Relaxed point defects in PrTb3Ca4Al4Te16 (P-1)

Each is one defect in a periodic cell, named by the atoms that it adds and removes. Nearby atoms may have rearranged, and its site needn't be the most stable one. Unless it was free, the lattice is the bulk crystal's, which may come from another functional.

One interstitial Al atom (Al9Ca8Pr2Tb6Te32, charge +3), relaxed in r2SCAN+rVV10:
57
Lattice="0.0304 8.9366 7.1535 -0.0134 -8.9435 7.1622 15.415 0.038 0.0185" pbc="T T T"
Te 6.711 2.131 1.741
Te 2.593 0.124 1.809
Te 10.328 0.192 1.824
Te 6.501 -2.194 1.856
Te 14.212 2.25 1.924
Al 12.896 0.001 2.489
Al 1.384 2.173 2.833
Ca 3.802 -2.264 3.497
Tb 7.588 4.461 3.568
Tb 7.619 -0.006 3.727
Ca 11.479 2.599 3.84
Al 14.155 -2.396 4.435
Te 12.886 -0.11 5.157
Te 1.171 -2.305 5.344
Te 1.403 -6.552 5.397
Te 5.21 -4.344 5.373
Te 8.829 -2.237 5.371
Te 5.144 -0.157 5.415
Te 1.429 2.171 5.412
Te 8.874 2.266 5.37
Te 5.149 4.66 5.383
Te 12.836 -4.361 5.45
Te 12.971 4.65 5.457
Al 6.384 -2.256 6.412
Al 6.397 6.739 6.398
Tb 0.159 4.387 6.991
Ca 4.086 -6.674 7.138
Tb 15.401 -4.404 7.141
Ca 4.112 2.294 7.126
Ca 11.3 -2.196 7.196
Ca 11.253 6.602 7.156
Pr 0.091 -0.016 7.288
Al 9.091 -6.555 7.857
Al 9.017 2.248 7.977
Te 13.962 -2.268 8.885
Te 10.233 0.145 8.947
Te 2.518 4.438 8.884
Te 14.061 6.696 8.943
Te 2.411 -4.628 8.962
Te 10.166 -4.485 8.975
Te 6.401 -2.219 9.005
Te 2.62 0.25 9.036
Te 6.585 2.251 9.003
Te 14.307 2.435 8.965
Te 10.28 4.309 8.985
Al 1.352 2.354 9.946
Ca 3.755 -2.221 10.637
Tb 7.706 0.003 10.746
Tb 7.745 4.473 10.737
Ca 11.751 2.191 10.786
Al 14.037 -2.186 11.498
Te 1.123 -2.33 12.333
Te 9.099 2.224 12.447
Te 8.801 -2.27 12.473
Te 5.196 -0.12 12.525
Te 12.83 -0.153 12.625
Pr 0.204 0.014 14.113

One interstitial Al atom (Al9Ca8Pr2Tb6Te32, charge +2, atomic moments summing to 0.5 μB), relaxed in r2SCAN+rVV10:
57
Lattice="0.0304 8.9366 7.1535 -0.0134 -8.9435 7.1622 15.415 0.038 0.0185" pbc="T T T"
Te 10.146 0.13 1.754
Te 2.631 0.167 1.812
Te 6.602 2.204 1.786
Te 6.452 -2.21 1.855
Te 14.32 2.272 1.892
Al 12.838 0.001 2.5
Al 1.447 2.261 2.8
Ca 3.77 -2.25 3.501
Tb 7.622 4.476 3.584
Tb 7.63 0.008 3.667
Ca 11.531 2.479 3.765
Al 14.151 -2.376 4.449
Te 12.86 -0.163 5.274
Te 1.389 -6.528 5.391
Te 5.217 -4.326 5.365
Te 1.175 -2.315 5.352
Te 8.841 -2.214 5.36
Te 5.154 -0.156 5.401
Te 1.429 2.208 5.394
Te 8.911 2.256 5.351
Te 12.955 4.601 5.447
Te 5.163 4.661 5.382
Te 12.854 -4.371 5.457
Al 6.401 -2.24 6.404
Al 6.404 6.738 6.401
Tb 0.134 4.392 7.03
Ca 4.063 -6.653 7.099
Ca 4.101 2.273 7.112
Tb 15.394 -4.397 7.203
Ca 11.319 -2.232 7.229
Pr 0.056 -0.01 7.233
Ca 11.292 6.596 7.16
Al 8.984 -6.605 7.873
Al 9.018 2.245 7.961
Te 2.502 -4.553 8.924
Te 13.976 -2.244 8.923
Te 10.231 0.146 8.949
Te 2.545 4.416 8.881
Te 14.09 6.696 8.944
Te 10.151 -4.551 8.959
Te 6.413 -2.213 9.003
Te 2.609 0.229 9.019
Te 6.587 2.256 8.99
Te 14.309 2.412 8.988
Te 10.275 4.306 8.983
Al 1.363 2.335 9.942
Ca 3.762 -2.2 10.649
Tb 7.71 0.01 10.741
Tb 7.746 4.486 10.734
Ca 11.745 2.192 10.806
Al 14.046 -2.226 11.531
Te 1.136 -2.348 12.368
Te 9.065 2.237 12.448
Te 8.814 -2.248 12.487
Te 5.212 -0.112 12.531
Te 12.845 -0.165 12.63
Pr 0.218 0.038 14.133

Te in place of one Ca atom (Al8Ca7Pr2Tb6Te33, charge -2), loosely relaxed in r2SCAN+rVV10:
56
Lattice="0.0304 8.9366 7.1535 -0.0134 -8.9435 7.1622 15.415 0.038 0.0185" pbc="T T T"
Pr 0.013 -0.002 0.048
Te 6.393 -2.148 1.748
Te 10.246 0.221 1.738
Te 2.592 0.266 1.859
Te 14.265 2.362 1.887
Al 1.304 2.347 2.886
Ca 3.695 -2.251 3.458
Tb 7.74 0.033 3.515
Tb 7.714 4.534 3.627
Ca 11.731 2.258 3.696
Al 14.042 -2.202 4.365
Te 1.085 -2.345 5.249
Te 8.925 -2.247 5.198
Te 5.235 -4.305 5.328
Te 5.275 -0.126 5.251
Te 9.036 2.257 5.286
Te 5.207 4.695 5.315
Te 12.845 -4.284 5.438
Te 12.952 -0.084 5.423
Te 1.526 2.378 5.43
Te 12.928 4.635 5.413
Te 1.207 6.592 5.4
Te 1.238 -6.458 5.592
Al 6.499 -2.202 6.262
Al 6.413 6.779 6.261
Ca 4 -6.607 7.113
Ca 11.356 -2.162 7.21
Pr 0.323 0.027 7.206
Tb 0.088 4.425 7.173
Ca 11.416 6.759 7.171
Tb 15.328 -4.306 7.306
Te 3.446 -0.16 7.818
Al 9.028 -6.613 7.898
Al 9.008 2.301 7.906
Te 6.544 2.283 8.788
Te 6.591 -6.634 8.935
Te 6.683 -2.221 8.884
Te 10.292 0.249 8.923
Te 2.619 4.278 8.894
Te 10.247 4.395 8.898
Te 14.046 6.685 8.911
Te 10.267 -4.579 8.971
Te 2.481 -4.508 8.955
Te 13.976 -2.136 8.952
Te 14.201 2.401 8.961
Te 1.762 0.09 10
Al 1.135 2.625 10.145
Ca 3.93 -2.121 10.431
Tb 7.727 0.138 10.623
Tb 7.679 4.472 10.57
Ca 11.715 2.324 10.82
Al 14.154 -2.243 11.555
Te 5.244 -0.007 12.441
Te 9.014 2.327 12.431
Te 8.877 -2.108 12.455
Te 12.902 -0.111 12.487

Te in place of one Ca atom (Al8Ca7Pr2Tb6Te33, charge -4), relaxed in r2SCAN+rVV10:
56
Lattice="0.0304 8.9366 7.1535 -0.0134 -8.9435 7.1622 15.415 0.038 0.0185" pbc="T T T"
Pr 0.031 0.191 0.282
Te 9.832 0.019 1.533
Te 14.134 -2.308 1.895
Te 2.737 0.092 1.905
Te 14.156 2.327 2.171
Al 1.38 2.275 2.593
Tb 7.616 0.004 3.497
Ca 3.677 -2.347 3.571
Te 11.807 2.282 3.697
Al 14.184 -2.473 4.539
Te 8.859 2.24 5.214
Te 8.854 -2.181 5.301
Te 12.887 -0.367 5.301
Te 1.382 2.296 5.299
Te 1.285 -6.677 5.409
Te 5.273 -4.383 5.392
Te 5.146 -0.192 5.374
Te 5.167 4.686 5.363
Te 12.988 4.841 5.44
Te 12.955 -4.574 5.534
Te 1.241 -2.523 5.46
Al 6.437 -2.237 6.374
Al 6.46 6.733 6.366
Pr 15.378 -0.059 7.022
Ca 3.971 2.254 7.042
Ca 3.856 -6.682 7.133
Tb 15.428 4.603 7.069
Ca 11.546 -2.332 7.221
Ca 11.569 6.835 7.243
Tb 0.042 -4.697 7.433
Al 8.967 2.25 7.806
Al 8.84 -6.683 7.855
Te 9.818 -4.436 8.675
Te 10.209 0.165 8.838
Te 10.212 4.339 8.836
Te 6.413 -6.684 8.933
Te 2.572 0.188 8.943
Te 6.555 2.247 8.926
Te 14.313 2.33 8.894
Te 2.545 4.344 8.89
Te 2.66 -4.478 8.993
Te 14.138 -2.226 9.031
Te 6.321 -2.149 8.99
Te 6.341 6.651 8.983
Al 1.316 2.269 9.945
Tb 7.625 -4.444 10.659
Ca 3.697 -2.103 10.723
Tb 7.753 0.002 10.685
Ca 11.752 2.262 10.714
Tb 7.757 4.493 10.681
Al 14.214 -2.045 11.676
Te 9.022 2.245 12.371
Te 8.868 -2.262 12.468
Te 5.295 -0.062 12.545
Te 1.263 -2.113 12.61
Te 12.925 0.057 12.583

Te in place of one Ca atom (Al8Ca7Pr2Tb6Te33, charge -1, atomic moments summing to 0.6 μB), loosely relaxed in r2SCAN+rVV10:
56
Lattice="0.0304 8.9366 7.1535 -0.0134 -8.9435 7.1622 15.415 0.038 0.0185" pbc="T T T"
Pr 15.394 0.073 0.074
Te 10.266 0.226 1.738
Te 6.394 -2.136 1.797
Te 2.592 0.27 1.839
Te 14.295 2.401 1.912
Al 1.341 2.345 2.896
Ca 3.692 -2.212 3.472
Tb 7.801 0.033 3.51
Ca 11.73 2.277 3.687
Tb 7.733 4.517 3.655
Al 14.001 -2.203 4.343
Te 1.045 -2.326 5.217
Te 8.924 -2.256 5.226
Te 5.209 -4.274 5.346
Te 5.297 -0.089 5.324
Te 9.047 2.242 5.304
Te 12.842 -4.29 5.438
Te 12.93 -0.079 5.408
Te 5.252 4.638 5.4
Te 12.939 4.659 5.384
Te 1.259 -6.497 5.515
Te 1.577 2.402 5.455
Al 6.521 -2.216 6.307
Al 6.434 6.755 6.309
Ca 4.033 -6.62 7.097
Tb 0.083 4.488 7.12
Ca 11.366 -2.164 7.233
Pr 0.242 0.094 7.16
Ca 11.402 6.746 7.17
Tb 15.341 -4.317 7.267
Te 3.327 -0.573 7.627
Al 9.021 -6.61 7.909
Al 8.974 2.278 7.923
Te 6.508 2.264 8.825
Te 2.497 -4.521 8.924
Te 6.655 -2.232 8.933
Te 14.038 -2.107 8.923
Te 10.27 0.234 8.941
Te 14.192 2.441 8.937
Te 2.605 4.361 8.861
Te 10.213 4.383 8.899
Te 14.033 6.703 8.89
Te 6.592 -6.642 8.965
Te 10.26 -4.573 8.978
Te 2.012 0.186 9.908
Al 1.104 2.717 10.086
Ca 3.941 -2.251 10.571
Tb 7.664 4.464 10.595
Tb 7.718 0.125 10.654
Ca 11.685 2.327 10.819
Al 14.131 -2.199 11.525
Te 8.995 2.323 12.446
Te 1.182 -2.258 12.501
Te 8.878 -2.114 12.472
Te 5.239 -0.058 12.477
Te 12.878 -0.093 12.487

Te in place of one Pr atom (Al8Ca8PrTb6Te33, charge -3), relaxed in r2SCAN+rVV10:
56
Lattice="0.0304 8.9366 7.1535 -0.0134 -8.9435 7.1622 15.415 0.038 0.0185" pbc="T T T"
Te 6.386 -2.176 1.838
Te 10.222 0.217 1.772
Te 2.854 0.31 1.908
Te 14.388 2.179 1.901
Al 1.405 2.234 2.804
Ca 3.644 -2.141 3.492
Tb 7.698 0.069 3.525
Ca 11.864 2.283 3.63
Al 13.942 -2.344 4.695
Te 9.023 2.273 5.239
Te 1.074 -2.451 5.294
Te 8.888 -2.168 5.319
Te 5.211 -4.242 5.355
Te 5.248 -0.087 5.382
Te 1.356 2.353 5.425
Te 5.249 4.676 5.355
Te 12.884 4.669 5.38
Te 12.834 -0.11 5.481
Te 12.743 -4.453 5.723
Al 6.457 -2.176 6.374
Al 6.476 6.762 6.375
Ca 3.923 -6.667 7.026
Pr 0.153 -0.052 7.15
Ca 3.997 2.338 7.063
Ca 11.721 7.01 7.077
Tb 0.007 -4.724 7.201
Tb 15.391 4.679 7.211
Ca 11.393 -2.159 7.351
Te 15.093 7.52 7.633
Al 9.037 -6.617 7.909
Al 8.888 2.322 7.851
Te 14.128 -2.327 8.83
Te 10.089 4.438 8.776
Te 6.583 -6.624 8.89
Te 2.55 -4.552 8.898
Te 10.171 0.302 8.869
Te 2.557 4.406 8.93
Te 10.239 -4.564 9.008
Te 6.485 -2.166 8.992
Te 2.706 0.258 8.979
Te 14.399 2.241 8.966
Te 6.507 2.264 8.997
Te 13.42 6.067 9.428
Al 1.399 2.322 10.054
Ca 3.741 -2.194 10.612
Tb 7.72 -4.418 10.728
Ca 11.777 2.437 10.652
Tb 7.738 4.53 10.697
Tb 7.787 0.054 10.757
Al 14.091 -2.157 11.455
Te 12.647 -0.105 12.061
Te 1.164 -2.282 12.215
Te 9.072 2.328 12.436
Te 8.899 -2.2 12.525
Te 5.268 -0.1 12.5
Te 1.285 2.048 12.593

Te in place of one Pr atom (Al8Ca8PrTb6Te33, charge -2, atomic moments summing to 0.6 μB), loosely relaxed in r2SCAN+rVV10:
56
Lattice="0.0304 8.9366 7.1535 -0.0134 -8.9435 7.1622 15.415 0.038 0.0185" pbc="T T T"
Te 6.369 -2.189 1.841
Te 10.2 0.222 1.785
Te 14.371 2.081 1.809
Te 13.714 -2.366 1.957
Te 2.912 0.393 2.082
Al 1.316 2.306 2.839
Tb 7.693 0.068 3.536
Ca 3.644 -2.19 3.565
Ca 11.864 2.325 3.609
Al 13.949 -2.296 4.505
Te 1.032 -2.38 5.343
Te 8.866 -2.182 5.29
Te 9.043 2.268 5.278
Te 5.244 -4.285 5.37
Te 5.261 -0.107 5.403
Te 12.751 -0.126 5.417
Te 5.206 4.65 5.355
Te 12.726 -4.395 5.521
Te 1.309 2.365 5.464
Te 12.921 4.649 5.467
Al 6.459 -2.201 6.371
Al 6.392 6.747 6.384
Ca 3.912 -6.624 7.059
Ca 3.993 2.271 7.06
Ca 11.385 6.82 7.137
Tb 15.331 -4.67 7.168
Pr 15.396 0.056 7.19
Tb 0.132 4.709 7.239
Ca 11.332 -2.202 7.251
Te 0.654 7.684 7.359
Al 8.985 -6.643 7.923
Al 8.983 2.285 7.894
Te 13.984 -2.31 8.833
Te 6.539 -6.644 8.917
Te 2.457 -4.496 8.92
Te 2.628 0.189 8.939
Te 10.158 0.191 8.926
Te 6.549 2.276 8.941
Te 10.207 4.366 8.9
Te 10.186 -4.572 8.976
Te 6.507 -2.201 8.98
Te 14.381 2.411 9.025
Te 2.664 4.322 8.998
Al 1.409 2.273 10.069
Ca 3.811 -2.182 10.577
Tb 7.693 -4.462 10.741
Tb 7.739 4.513 10.69
Tb 7.707 0.066 10.752
Ca 11.766 2.226 10.761
Al 13.903 -2.161 11.435
Te 1.085 -2.43 11.997
Te 8.803 -2.203 12.508
Te 5.204 -0.097 12.525
Te 12.791 -0.107 12.479
Te 9.014 2.302 12.457
Te 1.312 2.082 12.616

Te in place of one Tb atom (Al8Ca8Pr2Tb5Te33, charge -1), relaxed in r2SCAN+rVV10:
56
Lattice="0.0304 8.9366 7.1535 -0.0134 -8.9435 7.1622 15.415 0.038 0.0185" pbc="T T T"
Te 6.436 -2.231 1.847
Te 6.587 2.251 1.815
Te 2.625 0.234 1.92
Te 10.225 0.202 1.851
Al 1.334 2.34 2.839
Ca 3.703 -2.295 3.487
Tb 7.718 0.017 3.591
Ca 11.748 2.328 3.671
Al 14.09 -2.298 4.333
Te 1.122 -2.359 5.297
Te 5.208 -0.17 5.326
Te 12.809 -0.196 5.266
Te 9.009 2.262 5.325
Te 5.207 4.672 5.305
Te 5.207 -4.315 5.393
Te 8.836 -2.226 5.363
Te 1.296 2.228 5.425
Te 12.93 -4.367 5.457
Te 12.826 4.641 5.514
Al 6.409 -2.226 6.416
Al 6.493 6.7 6.382
Ca 4.058 2.262 6.954
Pr 0.133 -8.851 7.106
Ca 4.055 -6.68 7.122
Te 0.021 -4.445 7.147
Ca 11.357 -2.232 7.213
Tb 0.019 4.457 7.154
Pr 15.286 -0.092 7.252
Ca 11.391 6.706 7.374
Al 9.001 -6.691 7.925
Al 8.97 2.269 7.945
Te 2.672 0.05 8.658
Te 2.622 4.32 8.823
Te 10.204 -4.599 8.941
Te 2.502 -4.54 8.885
Te 10.17 0.177 8.923
Te 14.152 6.726 8.903
Te 14.308 -6.517 8.999
Te 6.39 -2.217 9.028
Te 6.53 2.261 8.972
Te 10.257 4.294 9.03
Te 14.42 2.37 9.085
Te 13.611 -1.797 9.199
Al 1.547 2.132 9.824
Tb 7.723 -4.447 10.742
Ca 3.639 -2.117 10.683
Tb 7.721 0.013 10.743
Tb 7.723 4.465 10.749
Ca 11.807 2.139 10.818
Al 13.891 -2.112 11.684
Te 1.809 1.811 12.313
Te 1.021 -2.36 12.407
Te 8.916 -2.236 12.51
Te 9.053 2.237 12.466
Te 5.276 -0.152 12.571
Te 12.777 -0.023 12.845

Te in place of one Tb atom (Al8Ca8Pr2Tb5Te33, charge -3), relaxed in r2SCAN+rVV10:
56
Lattice="0.0304 8.9366 7.1535 -0.0134 -8.9435 7.1622 15.415 0.038 0.0185" pbc="T T T"
Pr 15.378 0.064 0.142
Te 10.701 0.54 1.653
Te 2.622 0.298 1.845
Te 8.299 -1.222 1.929
Te 14.282 2.382 2.014
Al 1.378 2.366 2.85
Tb 7.949 -4.008 3.421
Tb 7.665 4.293 3.504
Ca 3.709 -2.062 3.679
Ca 11.596 2.378 3.915
Al 14.026 -2.247 4.405
Te 5.062 4.526 5.112
Te 5.309 -4.237 5.25
Te 1.075 -2.345 5.344
Te 8.871 2.092 5.311
Te 12.863 -0.131 5.413
Te 1.165 6.675 5.387
Te 1.339 -6.647 5.506
Te 12.852 -4.34 5.458
Te 5.118 -0.083 5.486
Te 1.401 2.358 5.469
Te 12.871 4.71 5.538
Te 8.877 -2.221 5.633
Al 6.316 6.595 6.196
Al 6.414 -2.119 6.405
Ca 4.188 -6.543 7.066
Tb 15.343 -4.444 7.241
Pr 0.064 0.018 7.174
Ca 4.18 2.304 7.171
Tb 15.418 4.536 7.247
Ca 11.35 -2.217 7.306
Ca 11.035 6.791 7.366
Al 9.053 -6.557 7.878
Al 9.05 2.206 7.861
Te 5.857 6.197 8.697
Te 6.653 -6.754 8.858
Te 2.505 -4.506 8.881
Te 10.467 4.163 8.904
Te 6.393 -2.223 9.044
Te 14.09 -2.217 8.978
Te 10.222 0.122 9.019
Te 2.475 4.409 9.024
Te 13.967 6.688 8.959
Te 10.263 -4.526 9.069
Te 2.588 0.282 9.055
Te 6.694 2.34 9.059
Te 14.271 2.327 9.059
Al 1.295 2.32 10.052
Ca 3.72 -2.172 10.626
Tb 7.698 0.037 10.75
Ca 11.675 2.169 10.901
Al 14.102 -2.231 11.587
Te 8.756 -2.337 12.396
Te 8.988 2.365 12.414
Te 5.164 -0.133 12.516
Te 12.842 -0.184 12.58

Te in place of one Tb atom (Al8Ca8Pr2Tb5Te33, charge -2, atomic moments summing to 0.6 μB), relaxed in r2SCAN+rVV10:
56
Lattice="0.0304 8.9366 7.1535 -0.0134 -8.9435 7.1622 15.415 0.038 0.0185" pbc="T T T"
Pr 15.407 0.07 0.104
Te 10.683 0.552 1.572
Te 2.615 0.281 1.85
Te 14.28 2.372 1.985
Te 8.353 -1.152 2.349
Al 1.368 2.353 2.843
Tb 7.905 -4.225 3.433
Tb 7.673 4.323 3.568
Ca 3.663 -2.092 3.686
Ca 11.613 2.41 3.849
Al 14.021 -2.238 4.396
Te 5.071 4.561 5.195
Te 5.29 -4.269 5.268
Te 8.896 2.079 5.281
Te 12.843 -4.331 5.443
Te 1.058 -2.324 5.352
Te 5.15 -0.084 5.424
Te 12.839 -0.112 5.369
Te 1.168 6.677 5.35
Te 8.761 6.661 5.386
Te 1.349 -6.63 5.488
Te 8.842 -2.262 5.541
Te 1.385 2.344 5.455
Te 12.891 4.698 5.514
Al 6.28 6.632 6.252
Al 6.355 -2.127 6.391
Ca 4.158 -6.562 7.093
Ca 4.129 2.254 7.141
Tb 15.343 -4.441 7.23
Pr 0.02 0.034 7.175
Tb 0.031 4.506 7.208
Ca 11.378 -2.183 7.261
Ca 11.194 6.766 7.364
Al 9.052 2.174 7.834
Al 9.002 -6.516 7.887
Te 5.958 6.305 8.804
Te 6.638 -6.747 8.903
Te 2.499 -4.513 8.89
Te 10.422 4.16 8.875
Te 10.212 -4.467 9.032
Te 6.424 -2.233 9.035
Te 14.068 -2.219 8.96
Te 10.214 0.103 9.014
Te 2.568 0.259 9.04
Te 6.666 2.282 8.999
Te 2.516 4.408 8.993
Te 14.015 6.698 8.95
Te 14.285 2.362 9.058
Al 1.319 2.328 10.035
Ca 3.726 -2.179 10.61
Tb 7.697 0.022 10.755
Ca 11.696 2.176 10.872
Al 14.104 -2.226 11.566
Te 9 2.33 12.421
Te 5.151 -0.12 12.51
Te 12.85 -0.176 12.562

Ca in place of one Te atom (Al8Ca9Pr2Tb6Te31, charge +2), relaxed in r2SCAN+rVV10:
56
Lattice="0.0304 8.9366 7.1535 -0.0134 -8.9435 7.1622 15.415 0.038 0.0185" pbc="T T T"
Te 10.115 0.164 1.823
Te 6.242 -2.153 1.892
Te 6.53 2.307 1.876
Al 1.51 1.913 2.573
Tb 7.726 -4.437 3.628
Tb 7.669 0.091 3.663
Ca 11.665 2.261 3.657
Ca 3.727 -2.456 3.918
Al 14.021 -2.223 4.369
Te 1.064 -2.211 5.341
Te 12.784 -0.129 5.337
Te 1.403 2.342 5.291
Te 8.86 -2.16 5.356
Te 5.149 -0.161 5.42
Te 8.963 2.312 5.355
Te 12.882 4.668 5.408
Te 5.208 4.75 5.415
Te 1.369 -6.567 5.496
Te 12.891 -4.303 5.462
Te 5.351 -4.4 5.559
Al 6.656 6.768 6.423
Al 6.47 -2.192 6.459
Pr 15.391 0.189 7.121
Ca 4.014 2.271 7.071
Tb 15.416 4.52 7.061
Pr 15.199 -8.698 7.245
Ca 3.958 -6.626 7.245
Ca 3.57 6.698 7.222
Tb 15.401 -4.334 7.29
Ca 11.378 -2.19 7.264
Ca 11.455 6.76 7.325
Al 8.951 -6.667 7.961
Al 8.977 2.289 7.963
Te 14.187 6.723 8.915
Te 2.492 -4.589 8.986
Te 10.188 -4.577 8.96
Te 14.064 -2.103 8.95
Te 10.204 0.216 8.988
Te 2.562 0.302 9.016
Te 6.532 2.307 9.001
Te 14.292 2.476 9.035
Te 2.514 4.431 8.984
Te 10.185 4.403 8.95
Te 14.251 -6.464 9.109
Te 6.442 -2.15 9.063
Al 1.271 2.292 10.061
Ca 3.678 -2.187 10.501
Tb 7.748 -4.406 10.738
Tb 7.728 0.093 10.743
Ca 11.693 2.355 10.823
Al 13.987 -2.172 11.524
Te 8.967 -2.155 12.494
Te 1.123 -2.114 12.478
Te 12.774 -0.086 12.516
Te 9.01 2.273 12.503
Te 5.157 -0.154 12.647

Ca in place of one Te atom (Al8Ca9Pr2Tb6Te31, charge +4), relaxed in r2SCAN+rVV10:
56
Lattice="0.0304 8.9366 7.1535 -0.0134 -8.9435 7.1622 15.415 0.038 0.0185" pbc="T T T"
Te 14.188 -2.068 1.755
Te 10.163 0.139 1.785
Te 6.571 2.302 1.84
Te 6.242 -2.195 1.854
Al 0.93 3.003 3.146
Tb 7.799 -4.429 3.598
Tb 7.689 0.07 3.595
Ca 11.604 2.219 3.678
Ca 3.777 -2.507 3.942
Al 14.049 -2.197 4.369
Te 8.918 -2.132 5.298
Te 12.788 -0.136 5.343
Te 8.924 2.285 5.324
Te 5.233 4.691 5.32
Te 12.901 -4.321 5.378
Te 1.087 -2.155 5.36
Te 5.173 -0.155 5.366
Te 1.466 -6.671 5.506
Te 1.43 2.329 5.514
Te 12.928 4.514 5.476
Te 5.465 -4.351 5.565
Al 6.556 -2.118 6.442
Al 6.681 6.694 6.393
Ca 4.192 -6.612 7.056
Tb 15.4 -4.382 7.086
Ca 4.189 2.261 7.095
Ca 3.618 6.525 7.148
Ca 11.359 -2.229 7.235
Tb 15.385 4.568 7.245
Pr 15.251 0.117 7.261
Ca 11.424 6.679 7.335
Al 8.997 -6.692 7.932
Al 8.986 2.236 7.923
Te 2.561 -4.629 8.905
Te 10.255 -4.617 8.933
Te 14.069 -2.303 8.923
Te 10.212 0.168 8.945
Te 2.576 0.262 8.909
Te 10.218 4.339 8.902
Te 14.239 -6.564 9.046
Te 6.474 -2.148 9.037
Te 6.578 2.293 9.041
Te 2.56 4.393 9.035
Te 14.322 2.47 9.154
Al 1.348 2.23 10.051
Ca 3.726 -2.152 10.468
Tb 7.808 -4.413 10.683
Tb 7.769 0.062 10.746
Ca 11.652 2.317 10.778
Al 13.947 -2.355 11.491
Te 12.599 -0.274 12.335
Te 1.088 -2.168 12.449
Te 8.991 -2.196 12.482
Te 9.032 2.259 12.485
Te 5.154 -0.231 12.631
Pr 15.003 0.19 14.06

Ca in place of one Te atom (Al8Ca9Pr2Tb6Te31, charge -2), relaxed in r2SCAN+rVV10:
56
Lattice="0.0304 8.9366 7.1535 -0.0134 -8.9435 7.1622 15.415 0.038 0.0185" pbc="T T T"
Pr 0.122 0.13 0.205
Te 10.128 0.141 1.841
Te 6.541 2.254 1.848
Te 14.138 2.402 1.918
Te 6.307 -2.207 1.994
Al 1.441 1.997 2.426
Tb 7.657 -4.363 3.658
Tb 7.619 -0.035 3.672
Ca 11.641 2.263 3.693
Ca 3.784 -2.403 3.864
Al 14.017 -2.297 4.357
Te 1.056 -2.299 5.305
Te 12.775 -0.176 5.32
Te 1.382 2.33 5.256
Te 8.924 2.279 5.337
Te 5.191 4.691 5.289
Te 8.912 -2.182 5.424
Te 12.905 4.701 5.383
Te 1.381 -6.633 5.5
Te 12.864 -4.359 5.495
Te 5.133 -0.123 5.459
Te 5.269 -4.442 5.583
Al 6.449 -2.222 6.376
Al 6.615 6.783 6.36
Pr 0.01 0.115 7.04
Tb 0.043 4.493 7.04
Ca 3.965 2.31 7.05
Ca 3.707 6.669 7.213
Ca 11.475 6.806 7.247
Ca 3.864 -6.716 7.324
Tb 0.014 -4.532 7.279
Ca 11.437 -2.206 7.308
Al 8.958 -6.705 7.944
Al 8.981 2.336 7.964
Te 14.136 -2.16 8.92
Te 2.569 0.236 8.917
Te 14.144 6.682 8.894
Te 10.171 -4.597 8.957
Te 2.51 -4.51 8.983
Te 6.464 -2.15 9.013
Te 10.191 0.224 8.966
Te 6.524 2.329 8.966
Te 14.295 2.424 8.978
Te 2.526 4.426 8.976
Te 10.203 4.43 8.967
Al 1.298 2.244 10.023
Ca 3.742 -2.148 10.497
Tb 7.7 -4.429 10.71
Tb 7.677 0.111 10.726
Ca 11.717 2.315 10.802
Al 14.068 -2.129 11.531
Te 1.198 -2.18 12.444
Te 8.952 -2.163 12.424
Te 5.146 -0.078 12.531
Te 9.012 2.284 12.471
Te 12.961 -0.015 12.583

Ca in place of one Te atom (Al8Ca9Pr2Tb6Te31, charge +3, atomic moments summing to 0.3 μB), relaxed in r2SCAN+rVV10:
56
Lattice="0.0304 8.9366 7.1535 -0.0134 -8.9435 7.1622 15.415 0.038 0.0185" pbc="T T T"
Te 14.156 -2.139 1.771
Te 10.128 0.162 1.822
Te 6.243 -2.17 1.88
Te 6.549 2.311 1.867
Al 1.259 2.326 2.793
Tb 7.767 -4.423 3.622
Tb 7.668 0.086 3.645
Ca 11.618 2.249 3.698
Ca 3.756 -2.493 3.93
Al 14.02 -2.197 4.379
Te 1.071 -2.177 5.332
Te 8.885 -2.137 5.344
Te 12.881 -4.295 5.431
Te 5.148 -0.162 5.404
Te 12.789 -0.116 5.36
Te 8.932 2.304 5.356
Te 1.413 2.37 5.398
Te 12.878 4.63 5.439
Te 5.231 4.707 5.385
Te 1.408 -6.594 5.505
Te 5.411 -4.38 5.563
Al 6.669 6.732 6.415
Al 6.506 -2.157 6.458
Pr 15.09 -8.699 7.108
Ca 4.084 2.254 7.103
Tb 15.373 4.558 7.148
Ca 4.071 -6.605 7.153
Tb 15.389 -4.327 7.192
Pr 15.351 0.168 7.18
Ca 3.594 6.591 7.187
Ca 11.367 -2.189 7.266
Ca 11.43 6.745 7.336
Al 8.971 -6.669 7.956
Al 8.978 2.272 7.958
Te 2.527 -4.593 8.926
Te 14.07 -2.164 8.943
Te 10.196 4.387 8.93
Te 10.223 -4.59 8.957
Te 10.203 0.203 8.986
Te 2.568 0.278 8.999
Te 6.55 2.311 9.031
Te 2.515 4.408 9.01
Te 14.197 -6.457 9.071
Te 6.454 -2.146 9.059
Te 14.29 2.471 9.083
Al 1.286 2.261 10.064
Ca 3.703 -2.18 10.512
Tb 7.779 -4.404 10.717
Tb 7.739 0.086 10.755
Ca 11.666 2.355 10.806
Al 13.977 -2.237 11.513
Te 12.705 -0.145 12.447
Te 8.978 -2.166 12.491
Te 1.106 -2.127 12.481
Te 9.016 2.273 12.503
Te 5.152 -0.191 12.654
